Relaxed structures from a DFT study of a single Ir adatom on Ir(111)

They can include metastable forms and reference structures, such as a clean host or a free molecule. Learned potentials proposed many of the starting structures, and made any amorphous part.

A clean slab (Ir64), relaxed in r2SCAN+rVV10 with the first 32 atoms held:
64
Lattice="10.8442 0 0 5.4221 9.3913 0 0 0 22.1" pbc="T T F"
Ir 1.355 0.783 2
Ir 4.067 0.783 2
Ir 6.778 0.783 2
Ir 9.489 0.783 2
Ir 2.711 3.13 2
Ir 5.422 3.13 2
Ir 8.133 3.13 2
Ir 10.844 3.13 2
Ir 4.067 5.478 2
Ir 6.778 5.478 2
Ir 9.489 5.478 2
Ir 12.2 5.478 2
Ir 5.422 7.826 2
Ir 8.133 7.826 2
Ir 10.844 7.826 2
Ir 13.555 7.826 2
Ir 2.711 1.565 4.214
Ir 5.422 1.565 4.214
Ir 8.133 1.565 4.214
Ir 10.844 1.565 4.214
Ir 4.067 3.913 4.214
Ir 6.778 3.913 4.214
Ir 9.489 3.913 4.214
Ir 12.2 3.913 4.214
Ir 5.422 6.261 4.214
Ir 8.133 6.261 4.214
Ir 10.844 6.261 4.214
Ir 13.555 6.261 4.214
Ir 6.778 8.609 4.214
Ir 9.489 8.609 4.214
Ir 12.2 8.609 4.214
Ir 14.911 8.609 4.214
Ir 0 0 6.391
Ir 2.711 0 6.391
Ir 5.422 0 6.391
Ir 8.133 0 6.391
Ir 1.355 2.348 6.391
Ir 4.067 2.348 6.391
Ir 6.778 2.348 6.391
Ir 9.489 2.348 6.391
Ir 2.711 4.696 6.391
Ir 5.422 4.696 6.391
Ir 8.133 4.696 6.391
Ir 10.844 4.696 6.391
Ir 4.067 7.043 6.391
Ir 6.778 7.043 6.391
Ir 9.489 7.043 6.391
Ir 12.2 7.043 6.391
Ir 1.355 0.783 8.565
Ir 4.067 0.783 8.565
Ir 6.778 0.783 8.565
Ir 9.489 0.783 8.565
Ir 2.711 3.13 8.565
Ir 5.422 3.13 8.565
Ir 8.133 3.13 8.565
Ir 10.844 3.13 8.565
Ir 4.067 5.478 8.565
Ir 6.778 5.478 8.565
Ir 9.489 5.478 8.565
Ir 12.2 5.478 8.565
Ir 5.422 7.826 8.565
Ir 8.133 7.826 8.565
Ir 10.844 7.826 8.565
Ir 13.555 7.826 8.565

A clean slab (Ir64), relaxed in PBEsol with the first 32 atoms held:
64
Lattice="10.834 0 0 5.417 9.3825 0 0 0 22.0792" pbc="T T F"
Ir 1.354 0.782 1.998
Ir 4.063 0.782 1.998
Ir 6.771 0.782 1.998
Ir 9.48 0.782 1.998
Ir 2.708 3.127 1.998
Ir 5.417 3.127 1.998
Ir 8.126 3.127 1.998
Ir 10.834 3.127 1.998
Ir 4.063 5.473 1.998
Ir 6.771 5.473 1.998
Ir 9.48 5.473 1.998
Ir 12.188 5.473 1.998
Ir 5.417 7.819 1.998
Ir 8.126 7.819 1.998
Ir 10.834 7.819 1.998
Ir 13.543 7.819 1.998
Ir 2.708 1.564 4.21
Ir 5.417 1.564 4.21
Ir 8.126 1.564 4.21
Ir 10.834 1.564 4.21
Ir 4.063 3.909 4.21
Ir 6.771 3.909 4.21
Ir 9.48 3.909 4.21
Ir 12.188 3.909 4.21
Ir 5.417 6.255 4.21
Ir 8.126 6.255 4.21
Ir 10.834 6.255 4.21
Ir 13.543 6.255 4.21
Ir 6.771 8.601 4.21
Ir 9.48 8.601 4.21
Ir 12.188 8.601 4.21
Ir 14.897 8.601 4.21
Ir 0 0 6.387
Ir 2.708 0 6.387
Ir 5.417 0 6.387
Ir 8.125 0 6.387
Ir 1.354 2.346 6.387
Ir 4.063 2.346 6.387
Ir 6.771 2.346 6.387
Ir 9.48 2.346 6.387
Ir 2.709 4.691 6.387
Ir 5.417 4.691 6.387
Ir 8.126 4.691 6.387
Ir 10.834 4.691 6.387
Ir 4.063 7.037 6.387
Ir 6.771 7.037 6.387
Ir 9.48 7.037 6.387
Ir 12.188 7.037 6.387
Ir 1.354 0.782 8.555
Ir 4.063 0.782 8.555
Ir 6.771 0.782 8.555
Ir 9.48 0.782 8.555
Ir 2.708 3.127 8.555
Ir 5.417 3.127 8.555
Ir 8.126 3.127 8.555
Ir 10.834 3.127 8.555
Ir 4.063 5.473 8.555
Ir 6.771 5.473 8.555
Ir 9.48 5.473 8.555
Ir 12.188 5.473 8.555
Ir 5.417 7.819 8.555
Ir 8.126 7.819 8.555
Ir 10.834 7.819 8.555
Ir 13.543 7.819 8.555

A clean slab (Ir64), relaxed in RPBE with the first 32 atoms held:
64
Lattice="10.9924 0 0 5.4962 9.5197 0 0 0 22.4021" pbc="T T F"
Ir 1.374 0.793 2.027
Ir 4.122 0.793 2.027
Ir 6.87 0.793 2.027
Ir 9.618 0.793 2.027
Ir 2.748 3.173 2.027
Ir 5.496 3.173 2.027
Ir 8.244 3.173 2.027
Ir 10.992 3.173 2.027
Ir 4.122 5.553 2.027
Ir 6.87 5.553 2.027
Ir 9.618 5.553 2.027
Ir 12.366 5.553 2.027
Ir 5.496 7.933 2.027
Ir 8.244 7.933 2.027
Ir 10.992 7.933 2.027
Ir 13.741 7.933 2.027
Ir 2.748 1.587 4.271
Ir 5.496 1.587 4.271
Ir 8.244 1.587 4.271
Ir 10.992 1.587 4.271
Ir 4.122 3.966 4.271
Ir 6.87 3.966 4.271
Ir 9.618 3.966 4.271
Ir 12.367 3.966 4.271
Ir 5.496 6.346 4.271
Ir 8.244 6.346 4.271
Ir 10.992 6.346 4.271
Ir 13.741 6.346 4.271
Ir 6.87 8.726 4.271
Ir 9.618 8.726 4.271
Ir 12.366 8.726 4.271
Ir 15.115 8.726 4.271
Ir 0 0 6.476
Ir 2.748 0 6.476
Ir 5.496 0 6.476
Ir 8.244 0 6.476
Ir 1.374 2.38 6.476
Ir 4.122 2.38 6.476
Ir 6.87 2.38 6.476
Ir 9.618 2.38 6.476
Ir 2.748 4.76 6.476
Ir 5.496 4.76 6.476
Ir 8.244 4.76 6.476
Ir 10.992 4.76 6.476
Ir 4.122 7.14 6.476
Ir 6.87 7.14 6.476
Ir 9.618 7.14 6.476
Ir 12.367 7.14 6.476
Ir 1.374 0.793 8.678
Ir 4.122 0.793 8.678
Ir 6.87 0.793 8.678
Ir 9.618 0.793 8.678
Ir 2.748 3.173 8.678
Ir 5.496 3.173 8.678
Ir 8.244 3.173 8.678
Ir 10.992 3.173 8.678
Ir 4.122 5.553 8.678
Ir 6.87 5.553 8.678
Ir 9.618 5.553 8.678
Ir 12.366 5.553 8.678
Ir 5.496 7.933 8.678
Ir 8.244 7.933 8.678
Ir 10.992 7.933 8.678
Ir 13.741 7.933 8.678
